Relaxed crystal structures

CsNa2AuO2 (Pnnm), relaxed in r2SCAN:
{"group": "Pnnm", "cell": {"a": 5.833, "b": 9.887, "c": 4.146}, "sites": [["Cs", "2a", 0, 0, 0], ["Na", "4g", 0.466, 0.2217, 0], ["Au", "2c", 0, 0.5, 0], ["O", "4g", 0.1938, 0.6686, 0]]}

CsAu3O2 (P-3m1), relaxed in r2SCAN:
{"group": "P-3m1", "cell": {"a": 6.099, "c": 4.871}, "sites": [["Cs", "1a", 0, 0, 0], ["Au", "3f", 0.5, 0, 0.5], ["O", "2d", "1/3", "2/3", 0.2946]]}

CsAuO (Cmcm), relaxed in r2SCAN:
{"group": "Cmcm", "cell": {"a": 5.816, "b": 10.696, "c": 5.926}, "sites": [["Cs", "4c", 0, 0.6897, 0.25], ["Au", "4a", 0, 0, 0], ["O", "4c", 0, 0.1283, 0.25]]}

CsLiO (I4/mmm), relaxed in r2SCAN:
{"group": "I4/mmm", "cell": {"a": 9.762, "c": 6.094}, "sites": [["Cs", "8j", 0.1906, 0.5, 0], ["Li", "8h", 0.1358, 0.1358, 0], ["O", "8i", 0.257, 0, 0]]}

CsCu3O2 (P63/mmc), relaxed in r2SCAN:
{"group": "P6_3/mmc", "cell": {"a": 5.096, "c": 11.447}, "sites": [["Cs", "2b", 0, 0, 0.25], ["Cu", "6g", 0.5, 0, 0], ["O", "4f", "1/3", "2/3", 0.0954]]}

CsRbCu2O2 (Immm), relaxed in r2SCAN:
{"group": "Immm", "cell": {"a": 9.457, "b": 9.723, "c": 6.047}, "sites": [["Cs", "4f", 0.2051, 0.5, 0], ["Rb", "4h", 0, 0.3071, 0.5], ["Cu", "8n", 0.1355, 0.1322, 0], ["O", "4e", 0.2721, 0, 0], ["O", "4g", 0, 0.2644, 0]]}

Cs2CuAuO2 (Fmmm), relaxed in r2SCAN:
{"group": "Fmmm", "cell": {"a": 14.305, "b": 13.896, "c": 6.203}, "sites": [["Cs", "16o", 0.3512, 0.151, 0], ["Cu", "8g", 0.1446, 0, 0], ["Au", "8h", 0, 0.132, 0], ["O", "16o", 0.1424, 0.1306, 0]]}
